Relaxed structures from a DFT study of these cases:
- the reaction Cu(THF)2* + 2 Cl* → Cu vacancy + CuCl2(THF)2(g) at a top Cu atom (originally bonded to 4 Cl) on CuCl2(001)
- the reaction Cu* + 2 Cl* → Cu vacancy + CuCl2(g) at a top Cu atom (originally bonded to 4 Cl) on CuCl2(001)
- the reaction Cu* + 2 Cl* + 2 THF(g) → Cu vacancy + CuCl2(THF)2(g) at a top Cu atom (originally bonded to 4 Cl) on CuCl2(001)
- the etch reaction CuCl2(s) + 2 THF(g) → CuCl2(THF)2(g) of bulk CuCl2 (C2/m)
- a top Cu atom (originally bonded to 4 Cl) carrying 1 THF on CuCl2(001)
- a top Cu atom (originally bonded to 4 Cl) carrying 2 THF on CuCl2(001)

They can include metastable forms and reference structures, such as a clean host or a free molecule. Learned potentials proposed many of the starting structures, and made any amorphous part.

A slab (C8Cl60Cu30H16O2, net moment 30 μB), relaxed in r2SCAN+rVV10 with the first 30 atoms held:
116
Lattice="13.0369 0 0 -2.5868 12.7777 0 0 0 27.5" pbc="T T F"
Cl 9.778 0.508 6
Cl 6.129 1.36 6
Cl 2.48 2.212 6.001
Cl 11.868 3.064 6
Cl 8.219 3.916 6
Cl 4.57 4.767 6.001
Cl 0.921 5.619 6
Cl 10.309 6.471 6
Cl 6.66 7.323 6.001
Cl 3.011 8.175 6
Cl -0.638 9.027 6
Cl 8.75 9.879 6
Cl 5.101 10.73 6
Cl 1.452 11.582 6
Cl -2.197 12.434 6.001
Cu 4.473 0.582 7.36
Cu 0.824 1.434 7.36
Cu 10.212 2.286 7.36
Cu 6.563 3.138 7.36
Cu 2.914 3.989 7.36
Cu -0.735 4.841 7.36
Cu 8.653 5.693 7.36
Cu 5.004 6.545 7.36
Cu 1.355 7.397 7.36
Cu 10.743 8.249 7.36
Cu 7.094 9.1 7.36
Cu 3.445 9.952 7.36
Cu -0.204 10.804 7.36
Cu 9.184 11.656 7.36
Cu 5.535 12.508 7.36
Cl 12.206 0.656 8.721
Cl 8.559 1.506 8.721
Cl 4.904 2.36 8.717
Cl 1.255 3.211 8.72
Cl 10.649 4.061 8.722
Cl 7 4.912 8.714
Cl 3.337 5.771 8.71
Cl -0.3 6.618 8.721
Cl 9.089 7.472 8.718
Cl 5.444 8.318 8.722
Cl 1.786 9.176 8.718
Cl -1.86 10.027 8.72
Cl 7.527 10.882 8.716
Cl 3.878 11.733 8.717
Cl 0.228 12.583 8.719
Cl 4.825 0.252 11.724
Cl 6.972 2.754 11.716
Cl 3.279 3.641 11.73
Cl 8.996 5.419 11.729
Cl 5.446 6.016 11.655
Cl 3.759 9.712 11.721
Cl 0.16 10.489 11.75
Cl 1.2 1.132 11.766
Cl 10.591 2.001 11.771
Cl -0.366 4.55 11.776
Cl 1.759 7.076 11.779
Cl 11.152 7.92 11.757
Cl 7.59 8.801 11.811
Cl 9.584 11.363 11.778
Cl 5.946 12.188 11.78
Cu 7.148 4.731 12.875
Cu 9.229 7.355 12.903
Cu 3.807 5.466 13.019
Cu 12.579 0.371 13.12
Cu 8.902 1.239 13.098
Cu 5.274 2.024 13.056
Cu 1.648 2.921 13.115
Cu 10.998 3.791 13.125
Cu 0.058 6.337 13.116
Cu 2.179 8.887 13.098
Cu -1.524 9.736 13.072
Cu 7.877 10.566 13.109
Cu 4.261 11.413 13.111
Cu 0.59 12.269 13.095
Cl 5.729 3.782 14.423
Cl 7.714 6.363 14.445
Cl 4.175 7.347 14.361
Cl 7.262 0.433 14.47
Cl 3.633 1.258 14.461
Cl 0.009 2.144 14.495
Cl 9.371 2.983 14.49
Cl 2.162 4.715 14.461
Cl 11.471 5.54 14.507
Cl 0.544 8.089 14.497
Cl 9.895 8.924 14.458
Cl 2.589 10.657 14.493
Cl -1.047 11.474 14.481
Cl 8.349 12.355 14.484
Cl 6.158 9.967 14.572
Cu 6.073 7.875 15.483
H 4.524 5.379 16.234
H 8.126 10.259 16.372
H 2.335 6.975 16.711
O 7.592 8.306 16.721
H 3.899 8.788 16.845
H 8.025 6.342 17.134
H 10.149 7.484 17.074
C 4.725 5.736 17.243
O 5.136 7.139 17.163
C 8.03 9.598 17.227
H 10.185 9.809 17.452
C 8.093 7.305 17.636
C 4.018 7.992 17.582
H 5.564 5.185 17.669
C 2.822 7.068 17.683
H 2.836 4.882 17.859
C 9.506 7.78 17.903
H 7.257 9.982 17.9
C 9.353 9.313 17.951
C 3.467 5.741 18.085
H 2.091 7.429 18.407
H 7.469 7.305 18.537
H 4.299 8.422 18.548
H 9.91 7.366 18.826
H 9.308 9.675 18.978
H 3.708 5.732 19.152

A slab (C8Cl60Cu30H16O2, net moment 30 μB), relaxed in r2SCAN+rVV10 with the first 30 atoms held:
116
Lattice="13.0369 0 0 -2.5868 12.7777 0 0 0 27.5" pbc="T T F"
Cl 9.778 0.508 6
Cl 6.129 1.36 6
Cl 2.48 2.212 6.001
Cl 11.868 3.064 6
Cl 8.219 3.916 6
Cl 4.57 4.767 6.001
Cl 0.921 5.619 6
Cl 10.309 6.471 6
Cl 6.66 7.323 6.001
Cl 3.011 8.175 6
Cl -0.638 9.027 6
Cl 8.75 9.879 6
Cl 5.101 10.73 6
Cl 1.452 11.582 6
Cl -2.197 12.434 6.001
Cu 4.473 0.582 7.36
Cu 0.824 1.434 7.36
Cu 10.212 2.286 7.36
Cu 6.563 3.138 7.36
Cu 2.914 3.989 7.36
Cu -0.735 4.841 7.36
Cu 8.653 5.693 7.36
Cu 5.004 6.545 7.36
Cu 1.355 7.397 7.36
Cu 10.743 8.249 7.36
Cu 7.094 9.1 7.36
Cu 3.445 9.952 7.36
Cu -0.204 10.804 7.36
Cu 9.184 11.656 7.36
Cu 5.535 12.508 7.36
Cl 12.206 0.656 8.722
Cl 8.56 1.506 8.721
Cl 4.904 2.36 8.717
Cl 1.255 3.211 8.719
Cl 10.649 4.061 8.722
Cl 7.001 4.912 8.714
Cl 3.336 5.771 8.709
Cl -0.301 6.618 8.721
Cl 9.088 7.472 8.718
Cl 5.445 8.318 8.722
Cl 1.786 9.176 8.718
Cl -1.859 10.027 8.72
Cl 7.528 10.881 8.717
Cl 3.879 11.733 8.717
Cl 0.228 12.582 8.719
Cl 5.446 6.011 11.645
Cl 4.823 0.251 11.726
Cl 6.973 2.752 11.716
Cl 3.278 3.637 11.726
Cl 8.993 5.425 11.731
Cl 3.76 9.712 11.722
Cl 1.197 1.129 11.764
Cl 10.589 2.003 11.775
Cl -0.364 4.549 11.778
Cl 1.761 7.076 11.781
Cl 11.15 7.919 11.76
Cl 7.586 8.801 11.82
Cl 0.16 10.488 11.752
Cl 9.581 11.36 11.785
Cl 5.945 12.191 11.782
Cu 7.142 4.73 12.871
Cu 9.23 7.358 12.906
Cu 3.81 5.46 13.014
Cu 12.578 0.373 13.121
Cu 8.9 1.242 13.1
Cu 5.273 2.026 13.055
Cu 1.646 2.919 13.112
Cu 11.001 3.791 13.131
Cu 0.061 6.334 13.119
Cu 2.182 8.886 13.099
Cu -1.524 9.736 13.075
Cu 7.871 10.569 13.114
Cu 4.263 11.411 13.114
Cu 0.588 12.268 13.095
Cl 5.725 3.784 14.424
Cl 7.709 6.362 14.441
Cl 4.191 7.337 14.352
Cl 7.258 0.437 14.468
Cl 3.632 1.256 14.461
Cl 0.006 2.147 14.495
Cl 9.366 2.987 14.491
Cl 2.166 4.713 14.457
Cl 11.475 5.54 14.513
Cl 0.551 8.086 14.5
Cl 9.897 8.921 14.464
Cl 2.591 10.653 14.497
Cl -1.046 11.475 14.484
Cl 8.348 12.357 14.488
Cl 6.154 9.975 14.577
Cu 6.088 7.87 15.475
H 4.556 5.399 16.273
H 8.114 10.268 16.388
H 2.326 6.922 16.703
O 7.624 8.296 16.693
H 3.831 8.786 16.772
H 8.079 6.339 17.118
O 5.123 7.195 17.167
H 10.181 7.52 17.158
C 8.007 9.594 17.231
C 4.751 5.783 17.275
C 3.971 8.026 17.542
H 10.148 9.845 17.523
C 8.105 7.301 17.626
H 5.605 5.263 17.71
C 2.807 7.065 17.672
H 2.892 4.887 17.926
H 7.2 9.945 17.881
C 9.494 7.804 17.956
C 9.311 9.335 17.996
C 3.494 5.774 18.119
H 2.061 7.424 18.381
H 7.443 7.286 18.499
H 4.23 8.504 18.49
H 9.864 7.397 18.897
H 9.226 9.698 19.021
H 3.739 5.811 19.184

A slab (C8Cl60Cu30H16O2, net moment 30 μB), relaxed in r2SCAN+rVV10 with the first 30 atoms held:
116
Lattice="13.0369 0 0 -2.5868 12.7777 0 0 0 27.5" pbc="T T F"
Cl 9.778 0.508 6
Cl 6.129 1.36 6
Cl 2.48 2.212 6.001
Cl 11.868 3.064 6
Cl 8.219 3.916 6
Cl 4.57 4.767 6.001
Cl 0.921 5.619 6
Cl 10.309 6.471 6
Cl 6.66 7.323 6.001
Cl 3.011 8.175 6
Cl -0.638 9.027 6
Cl 8.75 9.879 6
Cl 5.101 10.73 6
Cl 1.452 11.582 6
Cl -2.197 12.434 6.001
Cu 4.473 0.582 7.36
Cu 0.824 1.434 7.36
Cu 10.212 2.286 7.36
Cu 6.563 3.138 7.36
Cu 2.914 3.989 7.36
Cu -0.735 4.841 7.36
Cu 8.653 5.693 7.36
Cu 5.004 6.545 7.36
Cu 1.355 7.397 7.36
Cu 10.743 8.249 7.36
Cu 7.094 9.1 7.36
Cu 3.445 9.952 7.36
Cu -0.204 10.804 7.36
Cu 9.184 11.656 7.36
Cu 5.535 12.508 7.36
Cl 12.206 0.656 8.721
Cl 8.559 1.506 8.72
Cl 4.904 2.36 8.717
Cl 1.255 3.211 8.72
Cl 10.649 4.061 8.722
Cl 7 4.912 8.714
Cl 3.337 5.771 8.71
Cl -0.301 6.618 8.722
Cl 9.088 7.471 8.718
Cl 5.444 8.318 8.722
Cl 1.787 9.175 8.718
Cl -1.858 10.026 8.72
Cl 7.528 10.882 8.716
Cl 3.878 11.733 8.717
Cl 0.228 12.582 8.719
Cl 4.827 0.25 11.722
Cl 6.976 2.754 11.705
Cl 3.286 3.649 11.732
Cl 9.004 5.421 11.732
Cl 5.448 6.032 11.662
Cl 3.762 9.711 11.718
Cl 1.211 1.135 11.765
Cl 10.599 2.007 11.766
Cl -0.358 4.552 11.782
Cl 1.77 7.072 11.787
Cl 11.158 7.918 11.777
Cl 7.618 8.798 11.795
Cl 0.166 10.48 11.757
Cl 9.603 11.363 11.775
Cl 5.945 12.199 11.764
Cu 7.145 4.735 12.86
Cu 9.237 7.352 12.918
Cu 5.279 2.024 13.044
Cu 3.814 5.472 13.029
Cu 12.586 0.377 13.113
Cu 8.911 1.241 13.091
Cu 1.657 2.922 13.116
Cu 11.005 3.792 13.127
Cu 0.07 6.334 13.127
Cu 2.189 8.884 13.103
Cu -1.512 9.732 13.094
Cu 7.894 10.566 13.093
Cu 4.272 11.412 13.104
Cu 0.593 12.263 13.096
Cl 5.736 3.776 14.411
Cl 7.712 6.364 14.447
Cl 4.186 7.339 14.391
Cl 7.269 0.434 14.461
Cl 3.643 1.257 14.456
Cl 0.016 2.145 14.495
Cl 9.374 2.984 14.486
Cl 2.172 4.711 14.468
Cl 11.481 5.537 14.515
Cl 0.561 8.084 14.509
Cl 9.897 8.924 14.479
Cl 6.151 9.967 14.509
Cl 2.604 10.656 14.493
Cl -1.04 11.478 14.492
Cl 8.35 12.359 14.469
Cu 6.112 7.889 15.467
H 4.615 5.383 16.238
H 8.224 10.43 16.557
O 7.602 8.463 16.68
H 8.866 6.837 16.762
H 2.416 6.937 16.779
H 3.956 8.767 16.889
C 4.836 5.728 17.247
O 5.228 7.138 17.177
C 7.694 9.8 17.272
H 6.684 10.185 17.406
C 8.382 7.514 17.461
H 5.692 5.182 17.644
C 4.104 7.971 17.621
H 10.181 8.674 17.617
C 2.923 7.029 17.741
H 2.973 4.841 17.895
C 3.596 5.708 18.116
H 7.697 6.959 18.111
C 9.336 8.388 18.247
H 2.203 7.371 18.484
H 4.396 8.402 18.583
C 8.464 9.602 18.564
H 9.04 10.489 18.825
H 9.714 7.882 19.135
H 3.861 5.691 19.177
H 7.784 9.375 19.389

A slab (C8Cl60Cu30H16O2, net moment 30 μB), relaxed in r2SCAN+rVV10 with the first 30 atoms held:
116
Lattice="13.0369 0 0 -2.5868 12.7777 0 0 0 27.5" pbc="T T F"
Cl 9.778 0.508 6
Cl 6.129 1.36 6
Cl 2.48 2.212 6.001
Cl 11.868 3.064 6
Cl 8.219 3.916 6
Cl 4.57 4.767 6.001
Cl 0.921 5.619 6
Cl 10.309 6.471 6
Cl 6.66 7.323 6.001
Cl 3.011 8.175 6
Cl -0.638 9.027 6
Cl 8.75 9.879 6
Cl 5.101 10.73 6
Cl 1.452 11.582 6
Cl -2.197 12.434 6.001
Cu 4.473 0.582 7.36
Cu 0.824 1.434 7.36
Cu 10.212 2.286 7.36
Cu 6.563 3.138 7.36
Cu 2.914 3.989 7.36
Cu -0.735 4.841 7.36
Cu 8.653 5.693 7.36
Cu 5.004 6.545 7.36
Cu 1.355 7.397 7.36
Cu 10.743 8.249 7.36
Cu 7.094 9.1 7.36
Cu 3.445 9.952 7.36
Cu -0.204 10.804 7.36
Cu 9.184 11.656 7.36
Cu 5.535 12.508 7.36
Cl 12.209 0.654 8.722
Cl 8.56 1.504 8.721
Cl 4.905 2.359 8.718
Cl 1.258 3.209 8.72
Cl 10.651 4.059 8.723
Cl 7.002 4.91 8.715
Cl 3.34 5.769 8.711
Cl -0.298 6.616 8.722
Cl 9.091 7.47 8.719
Cl 5.445 8.315 8.723
Cl 1.788 9.174 8.719
Cl -1.857 10.025 8.722
Cl 7.53 10.88 8.717
Cl 3.88 11.733 8.719
Cl 0.23 12.581 8.72
Cl 4.803 0.267 11.727
Cl 6.955 2.766 11.716
Cl 3.265 3.661 11.734
Cl 8.981 5.437 11.735
Cl 5.433 6.037 11.664
Cl 3.742 9.727 11.726
Cl 1.183 1.148 11.769
Cl 10.575 2.017 11.775
Cl -0.377 4.565 11.781
Cl 1.753 7.09 11.79
Cl 11.143 7.933 11.782
Cl 7.59 8.809 11.82
Cl 0.142 10.501 11.764
Cl 9.572 11.376 11.789
Cl 5.925 12.209 11.78
Cu 7.131 4.744 12.874
Cu 9.221 7.365 12.926
Cu 3.794 5.485 13.027
Cu 12.564 0.389 13.125
Cu 8.886 1.257 13.101
Cu 5.255 2.037 13.056
Cu 1.636 2.935 13.12
Cu 10.987 3.804 13.13
Cu 0.048 6.35 13.123
Cu 2.169 8.9 13.108
Cu -1.535 9.746 13.096
Cu 7.862 10.581 13.113
Cu 4.245 11.428 13.115
Cu 0.574 12.282 13.105
Cl 5.714 3.791 14.421
Cl 4.179 7.351 14.385
Cl 7.245 0.45 14.471
Cl 3.616 1.274 14.468
Cl -0.004 2.16 14.502
Cl 9.357 2.999 14.493
Cl 2.152 4.728 14.468
Cl 11.461 5.551 14.514
Cl 7.709 6.354 14.463
Cl 0.544 8.095 14.511
Cl 9.881 8.94 14.486
Cl 6.121 9.989 14.546
Cl 2.574 10.672 14.5
Cl -1.062 11.492 14.494
Cl 8.331 12.374 14.486
Cu 6.108 7.889 15.455
H 4.558 5.411 16.24
H 8.011 10.434 16.485
O 7.627 8.408 16.65
H 2.409 7.053 16.755
H 9.223 7.111 16.848
H 4.015 8.83 16.902
O 5.217 7.148 17.18
C 4.774 5.753 17.251
C 7.786 9.72 17.272
C 8.338 7.394 17.422
H 7.681 6.532 17.529
C 4.123 8.019 17.625
H 5.602 5.177 17.664
C 2.905 7.123 17.724
H 9.872 9.622 17.772
H 6.84 9.987 17.752
H 2.871 4.934 17.87
C 3.523 5.776 18.103
C 8.906 9.522 18.272
H 2.189 7.491 18.459
H 4.421 8.427 18.595
C 8.687 8.08 18.726
H 8.856 10.247 19.084
H 3.772 5.747 19.167
H 9.564 7.635 19.196
H 7.849 8.022 19.426

A molecule (C8Cl2CuH16O2, net moment 1 μB), relaxed in r2SCAN+rVV10:
29
C8Cl2CuH16O2
Cu -0.029 -0.046 0.016
Cl -1.137 0.697 1.737
Cl 0.554 -1.624 -1.365
O -1.167 0.9 -1.377
C -1.759 2.192 -1.064
C -3.237 1.926 -0.755
C -3.447 0.451 -1.154
C -2.232 0.142 -2.007
H -1.63 2.814 -1.954
H -1.201 2.607 -0.23
H -3.446 2.077 0.301
H -3.873 2.594 -1.336
H -3.441 -0.182 -0.266
H -4.379 0.286 -1.694
H -2.338 0.521 -3.029
H -1.915 -0.897 -2.032
O 1.749 0.027 0.997
C 1.869 -0.716 2.238
C 2.444 -2.049 1.805
C 3.4 -1.67 0.655
C 2.981 -0.245 0.273
H 0.882 -0.744 2.691
H 2.557 -0.159 2.883
H 2.949 -2.562 2.623
H 1.645 -2.689 1.432
H 4.442 -1.686 0.976
H 3.284 -2.348 -0.187
H 3.706 0.501 0.607
H 2.767 -0.116 -0.784

A molecule (C8Cl2CuH16O2, net moment 1 μB), relaxed in r2SCAN+rVV10:
29
C8Cl2CuH16O2
Cu 0.773 -0.877 -0.343
Cl 1.941 0.423 0.936
Cl 0.494 -2.365 -1.887
O 0.097 -2.162 1.132
C 0.249 -1.833 2.535
C -0.937 -0.924 2.862
C -1.971 -1.249 1.755
C -1.327 -2.397 0.988
H 1.221 -1.369 2.658
H 0.202 -2.778 3.084
H -1.322 -1.124 3.861
H -0.633 0.121 2.817
H -2.112 -0.391 1.095
H -2.947 -1.526 2.153
H -1.544 -3.366 1.449
H -1.544 -2.442 -0.075
O 0.008 0.63 -1.515
C 0.64 0.865 -2.8
C 1.669 1.939 -2.502
C 0.974 2.815 -1.44
C -0.197 1.953 -0.954
H -0.138 1.219 -3.485
H 1.028 -0.089 -3.146
H 2.566 1.48 -2.084
H 1.949 2.497 -3.395
H 1.653 3.047 -0.621
H 0.609 3.751 -1.864
H -1.157 2.31 -1.34
H -0.245 1.842 0.126
